Relaxed structures: KTiAsCl2

In KTiAsCl2, every Ti atom was replaced by Ge, Mo, Sn or Hf. Each began in the structure of KTiAsCl2, and the atoms and the lattice relaxed within its symmetry.

KMoAsCl2 (P-6m2), held on the lattice of KTiAsCl2, spin-polarized, relaxed in PBE (VASP):
{"group": "P-6m2", "cell": {"a": 4.353, "c": 8.621}, "sites": [["As", "1a", 0, 0, 0], ["Cl", "2h", "1/3", "2/3", 0.2888], ["K", "1f", "2/3", "1/3", 0.5], ["Mo", "1c", "1/3", "2/3", 0]]}
